Relaxed point defects in BaSm2PtO5 (P4/mbm)

Each is one defect in a periodic cell, named by the atoms that it adds and removes. Nearby atoms may have rearranged, and its site needn't be the most stable one. Unless it was free, the lattice is the bulk crystal's, which may come from another functional.

O in place of one Ba atom (Ba7O41Pt8Sm16, charge -3, atomic moments summing to 0.8 μB), loosely relaxed in r2SCAN:
72
Lattice="6.6833 6.6833 -5.9154 6.6833 -6.6833 -5.9154 -6.6833 6.6833 -5.9154" pbc="T T T"
Sm 7.815 4.531 -14.88
Sm 4.486 5.466 -14.825
O 7.595 2.411 -13.372
O 2.445 5.747 -13.373
O 4.311 7.618 -13.385
O 5.757 4.287 -13.343
Ba 3.398 3.325 -11.833
Pt 6.665 3.336 -11.833
Ba 9.871 3.349 -11.836
Pt 0.222 3.506 -11.837
Ba 0.019 6.716 -11.833
Pt 3.382 6.685 -11.835
Pt 0.031 10.037 -11.834
O 9.022 -1.11 -10.365
O 2.561 -1.05 -10.286
O 4.266 0.925 -10.325
O 7.599 2.418 -10.293
O 1.102 2.518 -10.324
O 5.756 4.288 -10.324
O -0.801 4.386 -10.35
O 2.448 5.749 -10.294
O 4.314 7.624 -10.287
O 1.041 9.158 -10.339
O -0.978 10.808 -10.278
O 10.692 0.697 -10.19
Sm -1.144 2.019 -9.382
Sm 7.838 -2.242 -8.901
Sm 4.524 -1.219 -8.868
O 0.019 -0.014 -8.905
O 6.702 0.033 -8.867
Sm 2.182 1.116 -8.928
Sm 5.533 2.157 -8.89
O 3.384 3.293 -8.89
Sm 1.154 4.439 -8.855
Sm -2.157 5.46 -8.886
O 0.017 6.719 -8.893
Sm 2.174 7.816 -8.917
Sm -1.15 8.838 -8.865
O -3.301 9.975 -8.865
Sm 8.862 1.137 -8.836
Sm 7.809 4.536 -8.788
Sm 4.487 5.469 -8.841
O 6.7 6.664 -8.846
O 3.429 -3.376 -8.738
O 4.01 7.392 -7.568
O 5.706 4.124 -7.475
O -4.122 5.631 -7.466
O 7.778 -4.162 -7.437
O 5.877 -2.3 -7.405
O 2.374 -0.948 -7.443
O 4.282 0.878 -7.442
O 1.008 2.376 -7.428
O 7.727 2.475 -7.412
O -0.868 4.326 -7.408
O 2.336 5.585 -7.402
O -2.418 7.608 -7.428
O 5.421 -4.64 -5.912
Pt 3.333 -0.045 -5.918
Ba -0.041 0.084 -5.925
Ba -3.188 3.283 -5.92
Pt 0.061 3.329 -5.916
Ba 3.36 3.265 -5.919
Pt 3.247 6.545 -5.923
Pt -3.332 6.632 -5.918
Ba -0.014 6.642 -5.921
O 2.378 -0.95 -4.392
O 4.281 0.879 -4.397
O 0.997 2.363 -4.406
O -0.878 4.3 -4.413
O 3.443 -3.382 -3.096
Sm 2.182 1.115 -2.908
Sm -1.142 2.025 -2.483

O in place of one Sm atom (Ba8O41Pt8Sm15, charge -3), loosely relaxed in r2SCAN:
72
Lattice="6.6833 6.6833 -5.9154 6.6833 -6.6833 -5.9154 -6.6833 6.6833 -5.9154" pbc="T T T"
Sm 7.886 4.506 -14.801
Sm 4.555 5.589 -14.787
O 6.716 6.628 -14.822
O 3.366 3.368 -14.682
O 7.624 2.381 -13.374
O 5.812 4.313 -13.359
O 4.325 7.669 -13.428
O 2.447 5.794 -13.349
Ba 9.997 3.327 -11.885
Pt 3.412 6.73 -11.858
Ba 0.024 -0.002 -11.816
Pt 10.085 0.037 -11.828
Pt 6.688 3.312 -11.85
Ba 0.07 6.594 -11.796
Ba 6.706 6.624 -11.837
Ba 3.271 10.004 -11.811
Ba 3.23 3.4 -11.666
O -1.232 4.279 -10.62
O 0.879 2.232 -10.423
O 2.507 5.772 -10.359
O 2.431 -0.919 -10.333
O 9.155 -0.947 -10.329
O 4.346 0.888 -10.34
O 11.013 0.974 -10.273
O 7.662 2.414 -10.336
O 5.767 4.264 -10.329
O 4.315 7.653 -10.324
O 1.046 9.222 -10.348
O -0.959 10.963 -10.349
O -0.071 6.967 -9.117
Sm -2.113 5.576 -9.039
O 3.389 -3.315 -8.877
Sm 7.909 -2.172 -8.864
Sm 4.533 -1.138 -8.895
O 6.762 -0.003 -8.88
Sm 2.177 1.241 -8.865
Sm 8.94 1.192 -8.899
Sm 5.594 2.136 -8.909
Sm -1.017 2.346 -8.912
O 3.504 3.203 -8.884
Sm 7.85 4.524 -8.884
Sm 4.407 5.462 -8.878
Sm 2.119 7.729 -8.944
Sm -1.181 8.951 -8.898
O -0.269 4.539 -8.168
O 5.823 -2.381 -7.484
O 2.462 -0.949 -7.456
O 5.728 4.25 -7.456
O -2.308 7.537 -7.464
O 7.686 -4.304 -7.401
O 4.359 0.894 -7.433
O 7.667 2.438 -7.446
O -4.272 5.76 -7.444
O 2.474 5.819 -7.436
O 4.319 7.66 -7.414
O 0.899 2.121 -7.236
O -1.188 4.052 -7.091
Ba 0.105 6.529 -6.165
Ba 3.269 3.384 -6.077
Pt 6.649 -3.374 -5.965
Pt 3.356 0.012 -5.937
Pt 6.683 3.352 -5.94
Pt -3.287 6.667 -5.937
Pt 0 3.19 -5.77
O 2.366 -0.909 -4.439
O 4.19 1.016 -4.41
O 1.073 2.411 -4.322
O -0.855 4.259 -4.327
O 3.354 -3.284 -2.97
O 0.009 -0.009 -2.951
Sm 2.233 1.151 -2.901
Sm -1.14 2.168 -2.939

O in place of one Sm atom (Ba8O41Pt8Sm15, charge -5), loosely relaxed in r2SCAN:
72
Lattice="6.6833 6.6833 -5.9154 6.6833 -6.6833 -5.9154 -6.6833 6.6833 -5.9154" pbc="T T T"
Sm 7.88 4.493 -14.793
Sm 4.548 5.573 -14.794
O 6.739 6.585 -14.794
O 7.661 2.463 -13.358
O 4.318 7.617 -13.403
O 5.754 4.288 -13.339
O 2.441 5.759 -13.335
Pt 3.347 0.031 -11.823
Pt 10.084 0.02 -11.833
Pt 6.683 3.338 -11.832
Ba 9.974 3.326 -11.847
Pt 3.401 6.703 -11.84
Ba 3.287 10.002 -11.829
Ba 3.191 3.361 -11.675
Ba 0.062 6.596 -11.742
O 0.885 2.121 -10.525
O 2.456 -0.944 -10.3
O 9.125 -0.928 -10.335
O 4.392 0.879 -10.33
O 10.996 0.933 -10.27
O 7.673 2.438 -10.319
O 5.749 4.253 -10.307
O 2.486 5.789 -10.323
O 4.323 7.635 -10.326
O 0.985 9.158 -10.315
O -0.93 10.975 -10.334
O 3.402 -3.328 -8.876
O 10.029 -3.29 -8.879
Sm 7.917 -2.2 -8.873
Sm 4.525 -1.143 -8.881
O 6.781 0.023 -8.882
Sm 2.172 1.237 -8.875
Sm 8.962 1.193 -8.876
Sm 5.606 2.151 -8.877
Sm -0.922 2.252 -8.887
O 3.504 3.179 -8.878
O -3.314 3.361 -8.864
Sm 7.9 4.537 -8.878
Sm -1.753 5.381 -8.865
Sm 4.399 5.454 -8.878
O 6.669 6.667 -8.877
O -0.041 6.993 -8.898
Sm 2.129 7.727 -8.881
Sm -1.199 8.934 -8.881
O -0.053 4.164 -8.839
O 5.879 -2.398 -7.562
O 2.455 -0.951 -7.452
O 7.711 -4.329 -7.427
O 4.384 0.875 -7.433
O 7.666 2.435 -7.437
O 5.747 4.254 -7.449
O -4.383 5.801 -7.372
O 2.486 5.794 -7.438
O 4.324 7.637 -7.427
O -2.419 7.703 -7.402
O 0.879 2.117 -7.23
O -1.398 4.571 -6.741
Ba 3.184 3.363 -6.081
Pt 6.612 -3.367 -6.004
Ba 0.073 6.606 -6.001
Ba 0.027 -0.012 -5.891
Pt 3.347 0.028 -5.934
Pt 6.682 3.34 -5.924
Pt -0.078 3.321 -5.831
O 5.299 -2.153 -5.051
O 2.304 -0.884 -4.467
O 4.257 1.032 -4.447
O 1.028 2.342 -4.424
O -0.794 4.268 -4.255
Sm 2.282 1.099 -2.964
Sm -1.113 2.162 -2.962
Ba 0.029 -0.011 -0.034

O in place of one Sm atom (Ba8O41Pt8Sm15, charge -2, atomic moments summing to 0.9 μB), loosely relaxed in r2SCAN:
72
Lattice="6.6833 6.6833 -5.9154 6.6833 -6.6833 -5.9154 -6.6833 6.6833 -5.9154" pbc="T T T"
Sm 7.887 4.505 -14.803
Sm 4.552 5.582 -14.788
O 6.717 6.644 -14.827
O 3.356 3.367 -14.68
O 7.624 2.38 -13.37
O 5.812 4.311 -13.359
O 2.439 5.797 -13.351
O 4.322 7.662 -13.421
Ba 9.968 3.317 -11.892
Pt 3.406 6.724 -11.857
Pt 10.082 0.04 -11.83
Pt 6.689 3.313 -11.849
Ba 0.086 6.644 -11.794
Ba 6.7 6.61 -11.832
Ba 3.265 10.001 -11.807
Ba 0.014 13.333 -11.827
Ba 3.279 3.41 -11.674
O -1.184 4.267 -10.63
O 0.872 2.246 -10.45
O 2.5 5.768 -10.362
O 2.434 -0.914 -10.332
O 9.152 -0.944 -10.335
O 4.343 0.885 -10.339
O 11.015 0.972 -10.279
O 7.664 2.417 -10.335
O 5.772 4.267 -10.328
O 4.311 7.644 -10.33
O 1.038 9.214 -10.348
O -0.955 10.965 -10.349
O -0.084 6.958 -9.112
Sm -2.119 5.589 -9.022
O 3.388 -3.317 -8.875
Sm 7.915 -2.156 -8.875
Sm 4.53 -1.137 -8.9
O 6.755 -0.006 -8.88
Sm 2.187 1.242 -8.861
Sm 8.941 1.194 -8.899
Sm 5.595 2.14 -8.906
Sm -1.031 2.3 -8.896
O 3.503 3.199 -8.885
O -3.304 3.403 -8.892
Sm 7.848 4.527 -8.884
Sm 4.4 5.453 -8.878
Sm 2.11 7.724 -8.942
Sm -1.18 8.95 -8.898
O -0.275 4.528 -8.185
O 5.828 -2.394 -7.472
O 2.463 -0.945 -7.456
O 5.737 4.255 -7.456
O -2.321 7.544 -7.463
O 7.668 -4.288 -7.378
O 4.352 0.889 -7.435
O 7.671 2.439 -7.446
O -4.266 5.765 -7.447
O 2.472 5.821 -7.434
O 4.319 7.667 -7.408
O 0.897 2.123 -7.225
O -1.169 4.037 -7.097
Ba 3.284 3.393 -6.076
Ba 0.108 6.554 -6.145
Pt 6.654 -3.365 -5.957
Pt 3.364 0.003 -5.936
Pt 6.687 3.353 -5.941
Pt -3.292 6.671 -5.937
Pt 0.007 3.19 -5.77
O 2.375 -0.908 -4.436
O 4.184 1.014 -4.409
O 1.062 2.413 -4.325
O -0.856 4.258 -4.337
Sm -1.16 2.156 -2.957
O 0.012 0.001 -2.948
Sm 2.226 1.154 -2.899

O in place of one Sm atom (Ba8O41Pt8Sm15, charge -4, atomic moments summing to 0.8 μB), loosely relaxed in r2SCAN:
72
Lattice="6.6833 6.6833 -5.9154 6.6833 -6.6833 -5.9154 -6.6833 6.6833 -5.9154" pbc="T T T"
Sm 7.883 4.499 -14.792
Sm 4.541 5.567 -14.793
O 6.714 6.611 -14.793
O 4.319 7.63 -13.401
O 7.673 2.466 -13.35
O 5.755 4.29 -13.337
O 2.443 5.76 -13.34
Ba 9.994 3.339 -11.853
Pt 3.357 0.017 -11.828
Pt 10.08 0.026 -11.829
Pt 6.686 3.339 -11.831
Pt 3.398 6.711 -11.842
Ba 3.308 10.019 -11.818
Ba 3.22 3.374 -11.681
Ba 0.066 6.589 -11.723
O 0.871 2.156 -10.495
O 2.445 -0.935 -10.306
O 9.126 -0.924 -10.329
O 4.365 0.893 -10.329
O 11 0.945 -10.271
O 7.676 2.44 -10.32
O 5.743 4.253 -10.311
O 2.479 5.792 -10.332
O 4.322 7.642 -10.332
O 0.99 9.154 -10.318
O -0.929 10.975 -10.334
O 3.396 -3.318 -8.877
O 10.026 -3.304 -8.877
Sm 7.902 -2.192 -8.875
Sm 4.524 -1.138 -8.877
O 6.768 0.017 -8.878
Sm 8.941 1.187 -8.875
Sm 2.162 1.25 -8.878
Sm 5.596 2.149 -8.876
Sm -0.997 2.247 -8.885
O 3.496 3.194 -8.877
O -3.3 3.362 -8.869
O -0.035 4.277 -8.867
Sm 7.877 4.533 -8.876
Sm -1.901 5.459 -8.868
Sm 4.396 5.454 -8.877
O 6.68 6.657 -8.881
O -0.057 6.984 -8.887
Sm 2.125 7.73 -8.877
Sm -1.192 8.94 -8.879
O 5.851 -2.392 -7.527
O 7.696 -4.333 -7.444
O 2.444 -0.94 -7.444
O 4.359 0.892 -7.429
O 7.671 2.437 -7.433
O 5.744 4.254 -7.444
O -4.33 5.776 -7.395
O 2.477 5.794 -7.426
O 4.323 7.641 -7.423
O -2.408 7.656 -7.423
O 0.863 2.161 -7.267
O -1.284 4.445 -6.922
Ba 3.215 3.375 -6.074
Pt 6.644 -3.39 -6.01
Ba 0.07 6.599 -6.019
Ba 0.026 -0.015 -5.902
Pt 3.359 0.014 -5.926
Pt 6.686 3.338 -5.923
Pt -0.045 3.301 -5.832
O 5.417 -2.283 -4.88
O 2.36 -0.911 -4.441
O 4.272 0.98 -4.421
O 1.017 2.343 -4.412
O -0.823 4.284 -4.297
Sm 2.263 1.113 -2.965
Sm -1.126 2.163 -2.962
Ba 0.028 -0.019 -0.024

O in place of one Pt atom (Ba8O41Pt7Sm16, charge -2), loosely relaxed in r2SCAN:
72
Lattice="6.6833 6.6833 -5.9154 6.6833 -6.6833 -5.9154 -6.6833 6.6833 -5.9154" pbc="T T T"
Sm 7.865 4.496 -14.775
Sm 4.542 5.516 -14.803
O 6.673 6.652 -14.809
O 3.32 9.982 -14.748
O 5.785 4.264 -13.354
O 4.288 7.588 -13.365
O 7.644 2.386 -13.341
O 2.438 5.689 -13.35
Ba 6.693 6.653 -11.856
Ba 3.36 9.983 -11.856
Ba 0.077 0.219 -11.832
Ba 3.121 3.264 -11.826
Pt 6.689 3.308 -11.826
Ba 0.041 6.606 -11.772
Pt 3.363 6.642 -11.843
Pt 0.034 10.019 -11.825
O 2.435 -0.966 -10.312
O 9.113 -0.928 -10.313
O 4.302 0.905 -10.313
O 10.995 0.939 -10.342
O 1.009 2.331 -10.289
O 7.608 2.359 -10.301
O 5.767 4.243 -10.311
O 2.399 5.714 -10.341
O 4.264 7.596 -10.313
O 0.983 9.098 -10.3
O -0.902 10.941 -10.309
O -0.892 4.227 -10.106
Sm 7.901 -2.269 -8.869
Sm 4.53 -1.191 -8.928
Sm 2.194 1.145 -8.865
Sm 8.874 1.126 -8.86
Sm -1.104 2.201 -8.934
Sm 5.527 2.155 -8.861
O 3.37 3.35 -8.894
Sm 1.136 4.444 -8.934
Sm 7.847 4.476 -8.862
Sm -2.153 5.491 -8.867
Sm 4.507 5.479 -8.89
O 6.693 6.627 -8.936
Sm 2.213 7.829 -8.858
Sm -1.14 8.858 -8.862
O 3.39 -3.346 -8.838
O 6.687 -0.048 -8.844
O 0.039 6.7 -8.834
O 7.668 -4.332 -7.6
O 0.906 2.435 -7.47
O 5.969 -2.627 -7.353
O 2.295 -0.884 -7.39
O 4.22 1.045 -7.39
O 7.634 2.373 -7.423
O 5.759 4.237 -7.438
O -4.295 5.736 -7.415
O 2.434 5.732 -7.447
O -2.399 7.632 -7.415
O 4.332 7.583 -7.436
O -0.991 4.325 -7.308
O 4.948 -1.607 -6.809
Ba 3.417 -3.387 -5.859
Pt 3.287 0.052 -5.903
Pt 0.018 3.32 -5.909
Ba 3.372 3.329 -5.938
Pt -3.314 6.651 -5.914
Ba 0.038 6.662 -5.937
Pt 3.382 6.657 -5.927
O 1.01 2.337 -4.484
O 2.439 -1.013 -4.408
O 4.351 0.9 -4.409
O -0.861 4.198 -4.341
Sm 2.224 1.113 -3.018
Sm -1.073 2.121 -2.952
O 3.393 3.329 -3.015

O in place of one Pt atom (Ba8O41Pt7Sm16, charge -4), loosely relaxed in r2SCAN:
72
Lattice="6.6833 6.6833 -5.9154 6.6833 -6.6833 -5.9154 -6.6833 6.6833 -5.9154" pbc="T T T"
Sm 7.869 4.526 -14.787
Sm 4.478 5.519 -14.765
O 7.614 2.453 -13.356
O 2.373 5.713 -13.359
O 4.257 7.598 -13.36
O 5.826 4.377 -13.349
Ba 6.68 0.025 -11.829
Ba 3.111 3.309 -11.827
Pt 6.684 3.398 -11.831
Pt 3.318 6.659 -11.83
Pt 0.058 10.027 -11.83
O 2.446 -0.977 -10.337
O 8.991 -1.036 -10.339
O 4.274 0.996 -10.328
O 7.613 2.451 -10.305
O 5.826 4.377 -10.312
O 2.371 5.713 -10.301
O 4.256 7.597 -10.3
O 1.035 9.166 -10.312
O -0.888 10.956 -10.305
O 10.734 0.711 -10.183
O 1.161 2.506 -10.221
O -0.84 4.501 -10.223
Sm -1.101 2.235 -9.593
O 0.026 0.046 -9.008
Sm 7.782 -2.24 -8.89
Sm 4.535 -1.139 -8.906
O 6.699 0.115 -8.925
Sm 5.555 2.211 -8.872
Sm 1.098 4.439 -8.853
Sm 7.87 4.526 -8.873
Sm 4.477 5.517 -8.897
Sm 2.176 7.819 -8.897
Sm -1.13 8.896 -8.873
O -3.225 10.04 -8.926
Sm 8.86 1.136 -8.848
Sm 2.203 1.194 -8.842
O 3.457 3.358 -8.815
Sm -2.151 5.545 -8.841
O 0.017 6.795 -8.817
O 3.39 -3.314 -8.74
O 4.047 7.391 -7.564
O 7.842 -4.176 -7.525
O 5.845 -2.185 -7.526
O 2.362 -0.895 -7.406
O 4.335 0.931 -7.418
O 1.054 2.424 -7.355
O 7.719 2.482 -7.432
O 5.796 4.272 -7.442
O -0.916 4.394 -7.358
O 2.304 5.644 -7.401
O -4.237 5.703 -7.405
O -2.41 7.677 -7.418
O 5.467 -4.563 -5.915
Ba 3.265 -3.231 -5.917
Ba 6.651 -0.229 -5.916
Pt 3.341 0.03 -5.915
Ba -0.082 0.169 -5.914
Ba -3.173 3.261 -5.916
Ba 3.368 3.34 -5.913
Pt 0.063 3.405 -5.915
Ba -6.57 6.604 -5.912
Pt 3.241 6.582 -5.914
Pt -3.31 6.683 -5.914
O 1.057 2.431 -4.472
O -0.911 4.406 -4.478
O 2.364 -0.895 -4.422
O 4.337 0.932 -4.413
O 3.386 -3.316 -3.094
Sm 2.204 1.194 -2.988
O 0.027 0.049 -2.82
Sm -1.106 2.233 -2.236

O in place of one Pt atom (Ba8O41Pt7Sm16, charge -3, atomic moments summing to 0.8 μB), loosely relaxed in r2SCAN:
72
Lattice="6.6833 6.6833 -5.9154 6.6833 -6.6833 -5.9154 -6.6833 6.6833 -5.9154" pbc="T T T"
Sm 7.862 4.52 -14.788
Sm 4.49 5.523 -14.776
O 7.615 2.448 -13.352
O 5.806 4.359 -13.354
O 4.272 7.614 -13.386
O 2.39 5.731 -13.343
Ba 6.687 0.017 -11.83
Ba 3.114 3.307 -11.83
Pt 6.679 3.391 -11.831
Pt 3.341 6.682 -11.83
Pt 0.049 10.021 -11.831
O 2.444 -0.975 -10.333
O 9.03 -0.995 -10.318
O 10.814 0.789 -10.255
O 4.278 0.987 -10.328
O 7.615 2.446 -10.31
O 5.806 4.357 -10.307
O 2.39 5.731 -10.315
O 4.273 7.615 -10.275
O 1.014 9.146 -10.307
O -0.895 10.956 -10.31
O 1.107 2.486 -10.221
O -0.855 4.448 -10.223
Sm -1.108 2.234 -9.362
O 0.019 0.04 -8.988
Sm 7.797 -2.227 -8.871
Sm 4.532 -1.139 -8.896
O 6.703 0.09 -8.918
Sm 8.865 1.148 -8.86
Sm 5.549 2.206 -8.872
Sm 1.114 4.455 -8.868
Sm 7.861 4.52 -8.873
Sm -2.151 5.545 -8.85
Sm 4.489 5.521 -8.885
Sm 2.18 7.83 -8.885
Sm -1.135 8.89 -8.873
O -3.252 10.044 -8.918
O 3.379 -3.323 -8.76
Sm 2.204 1.19 -8.848
O 3.434 3.359 -8.823
O 0.018 6.774 -8.822
O 7.785 -4.199 -7.521
O 5.825 -2.24 -7.523
O 4.127 7.469 -7.496
O 2.367 -0.899 -7.411
O 4.33 0.934 -7.417
O 1.013 2.419 -7.379
O 7.701 2.465 -7.439
O 5.79 4.274 -7.436
O -0.922 4.35 -7.382
O -4.24 5.709 -7.411
O 2.343 5.683 -7.422
O -2.407 7.67 -7.418
O 5.528 -4.497 -5.917
Ba 3.267 -3.202 -5.917
Ba 6.649 -0.229 -5.916
Pt 3.336 0.035 -5.915
Ba -0.064 0.135 -5.915
Ba -3.207 3.277 -5.915
Ba 3.359 3.345 -5.914
Pt 0.047 3.388 -5.914
Ba -6.543 6.608 -5.916
Pt 3.267 6.609 -5.915
Pt -3.306 6.677 -5.915
O 2.366 -0.896 -4.418
O 4.329 0.935 -4.412
O 1.01 2.421 -4.446
O -0.922 4.353 -4.448
O 3.381 -3.322 -3.074
Sm 2.203 1.191 -2.979
O 0.019 0.038 -2.843
Sm -1.11 2.231 -2.474

Ba in place of one O atom (Ba9O39Pt8Sm16, charge +2), loosely relaxed in r2SCAN:
72
Lattice="6.6833 6.6833 -5.9154 6.6833 -6.6833 -5.9154 -6.6833 6.6833 -5.9154" pbc="T T T"
Sm 7.834 4.539 -14.821
Sm 4.543 5.589 -14.775
O 6.69 6.629 -14.81
O 4.267 7.607 -13.509
O 7.597 2.362 -13.374
O 5.787 4.25 -13.38
O 2.318 5.66 -13.105
Ba 3.638 3.12 -12.121
Ba 6.658 6.658 -11.891
Ba 3.318 9.999 -11.893
Pt 10.093 0.066 -11.821
Pt 6.729 3.344 -11.85
Ba 6.677 0.116 -11.649
Pt 3.348 6.69 -11.612
Ba 1.524 4.854 -10.667
O 0.795 2.193 -10.473
O -1.146 4.137 -10.474
O 2.409 -0.895 -10.354
O 4.292 0.974 -10.363
O 9.111 -0.915 -10.31
O 10.963 0.937 -10.293
O 7.615 2.388 -10.325
O 5.776 4.253 -10.318
O 0.913 9.115 -10.318
O -0.952 10.954 -10.325
O 4.356 7.696 -10.231
O 3.058 3.514 -8.978
O 0.175 6.396 -8.984
O 3.336 -3.285 -8.886
Sm 4.442 -1.142 -8.907
O 6.658 0.065 -8.873
Sm 2.126 1.196 -8.947
Sm 8.932 1.2 -8.858
Sm -1.162 2.178 -8.933
Sm 5.511 2.25 -8.935
O 9.973 3.347 -8.896
Sm 7.882 4.491 -8.905
Sm -2.145 5.466 -8.946
Sm 4.642 5.641 -8.882
Sm 2.302 7.983 -8.881
Sm -1.09 8.851 -8.935
O -3.277 9.999 -8.872
Sm 7.88 -2.146 -8.822
Sm 1.137 4.477 -7.926
O 7.655 -4.287 -7.493
O 5.739 -2.37 -7.493
O 2.388 -0.885 -7.468
O 4.196 1.057 -7.486
O 7.593 2.446 -7.465
O 5.705 4.255 -7.458
O -4.225 5.729 -7.468
O 2.605 5.947 -7.535
O -2.283 7.539 -7.486
O 4.374 7.713 -7.369
O 0.837 2.233 -7.329
O -1.106 4.178 -7.329
Ba 6.46 0.301 -6.211
Pt 6.487 -3.54 -6.053
Pt 3.317 0.047 -5.96
Pt -3.293 6.658 -5.96
Ba 3.302 -3.303 -5.927
Pt 6.687 3.387 -5.934
Ba -6.642 6.641 -5.925
Pt -0.061 3.279 -5.814
Ba 3.46 3.335 -5.732
O 2.448 -0.935 -4.439
O 4.316 0.949 -4.447
O 0.986 2.452 -4.365
O -0.888 4.326 -4.365
O 0.058 -0.007 -2.969
Sm 2.2 1.098 -2.991
Sm -1.098 2.243 -2.93

Ba in place of one O atom (Ba9O39Pt8Sm16, charge +4), loosely relaxed in r2SCAN:
72
Lattice="6.6833 6.6833 -5.9154 6.6833 -6.6833 -5.9154 -6.6833 6.6833 -5.9154" pbc="T T T"
Sm 8.116 4.151 -14.68
Sm 4.152 5.255 -14.682
O 5.904 4.37 -13.427
O 4.369 7.465 -13.426
O 7.662 2.307 -13.335
O 2.309 5.703 -13.334
Pt 6.737 3.351 -11.864
Pt 3.351 6.63 -11.864
Pt 3.306 0.029 -11.811
Ba 3.311 3.28 -11.807
Pt 0.028 10.063 -11.811
Ba 3.278 10.055 -11.805
O 5.781 4.265 -10.357
O 4.263 7.588 -10.357
O 9.062 -0.962 -10.305
O 4.305 0.964 -10.305
O 7.648 2.398 -10.332
O -0.964 4.304 -10.304
O 2.399 5.72 -10.331
O 0.963 9.063 -10.304
O -0.84 11.074 -10.251
O 2.295 -0.836 -10.248
O 11.072 0.838 -10.249
O 0.837 2.295 -10.248
Ba 0.001 0.001 -9.282
Sm 7.7 -2.199 -8.878
Sm 4.531 -1.101 -8.878
O 6.683 0 -8.894
Sm 8.837 1.102 -8.877
Sm 5.667 2.201 -8.881
O 3.394 3.408 -8.851
Sm 1.102 4.53 -8.878
Sm 7.879 4.493 -8.934
Sm 4.493 5.489 -8.936
Sm -2.199 5.668 -8.88
O 0.001 6.683 -8.894
Sm 2.201 7.7 -8.88
Sm -1.101 8.837 -8.879
Sm 2.533 1.431 -8.765
Sm -1.428 2.53 -8.766
O 9.959 3.391 -8.849
O 7.556 -4.297 -7.46
O 2.315 -0.782 -7.51
O 0.785 2.317 -7.51
O 5.813 4.298 -7.461
O -4.295 5.811 -7.46
O 4.299 7.555 -7.46
O 5.736 -2.398 -7.414
O 4.376 0.982 -7.418
O 7.632 2.398 -7.414
O -0.983 4.375 -7.418
O 2.4 5.735 -7.415
O -2.397 7.632 -7.414
Ba 3.405 -3.372 -5.892
Pt 6.654 -3.379 -5.895
Ba 6.684 0.001 -5.924
Pt 3.334 0.054 -5.948
Pt -0.053 3.333 -5.948
Ba 3.373 3.405 -5.89
Ba 0.001 6.684 -5.923
Pt 3.379 6.656 -5.896
Ba 0.001 0 -5.735
O 2.422 -0.905 -4.441
O 4.285 0.965 -4.417
O 0.907 2.423 -4.441
O -0.965 4.284 -4.416
O 0.001 0.002 -3.07
Sm 2.192 1.196 -3.02
Sm -1.195 2.191 -3.021
O -3.275 3.29 -2.932
O 3.293 3.276 -2.932
Ba 0.001 0 -0.545

Ba in place of one O atom (Ba9O39Pt8Sm16, charge -2, atomic moments summing to 1.7 μB), loosely relaxed in r2SCAN:
72
Lattice="6.6833 6.6833 -5.9154 6.6833 -6.6833 -5.9154 -6.6833 6.6833 -5.9154" pbc="T T T"
Ba 6.677 6.672 -15.456
Sm 7.998 4.116 -14.678
Sm 4.165 5.235 -14.633
O 3.276 10.074 -14.563
O 3.268 3.242 -14.541
O 9.996 3.266 -14.534
O 4.826 7.227 -13.814
O 2.216 5.783 -13.38
O 7.635 2.243 -13.291
O 5.849 4.293 -13.344
Pt 3.074 6.946 -11.913
Pt 3.317 0.022 -11.818
Ba 6.696 -0.007 -11.797
Pt 10.094 0.032 -11.826
Pt 6.734 3.316 -11.814
Ba 3.268 3.402 -11.751
Ba -0.019 6.653 -11.793
Pt 0.019 10.063 -11.794
O 10.983 1.217 -10.455
O 4.342 0.986 -10.371
O 1.06 2.371 -10.418
O 4.13 7.797 -10.398
O 2.431 -0.974 -10.271
O 7.707 2.43 -10.272
O 5.732 4.22 -10.333
O -0.919 4.327 -10.329
O 0.916 9.027 -10.302
O 9.17 -0.866 -10.248
O -0.934 10.892 -10.181
O 2.506 5.422 -10.047
Sm 7.627 -2.143 -8.981
O 6.672 0.015 -8.97
Sm 2.172 7.616 -8.972
Sm 5.659 2.159 -8.874
Sm 7.879 4.478 -8.929
Sm 4.455 5.455 -8.916
Sm -2.168 5.66 -8.873
O 0.017 6.66 -8.906
Sm 4.393 -1.122 -8.762
Sm 2.528 1.303 -8.798
Sm -1.356 2.521 -8.831
Sm -1.107 8.844 -8.781
Sm 8.944 1.122 -8.748
Sm 1.143 4.362 -8.693
O 3.463 3.305 -8.617
O 0.63 1.87 -7.872
O 7.484 -4.267 -7.551
O 1.994 -0.754 -7.646
O 7.552 2.451 -7.458
O -4.336 5.847 -7.465
O 4.309 7.527 -7.52
O 5.696 -2.349 -7.365
O 4.432 0.93 -7.422
O -0.944 4.427 -7.405
O 5.84 4.378 -7.423
O 2.463 5.723 -7.376
O -2.362 7.592 -7.383
Pt 3.351 -0.031 -5.951
Pt 0.272 3.601 -5.973
Ba 3.367 -3.344 -5.874
Pt 6.684 -3.341 -5.938
Ba -0.063 0.126 -5.932
Ba -3.298 3.434 -5.861
Ba 3.429 3.37 -5.863
O 1.129 2.555 -4.475
O 2.494 -1.034 -4.386
O 4.281 1.05 -4.259
O -1.249 4.221 -4.16
O -0.007 0.044 -3.193
Sm 2.218 1.222 -3.077
Sm -1.268 2.254 -3.053
Ba 0.007 0.096 -0.705
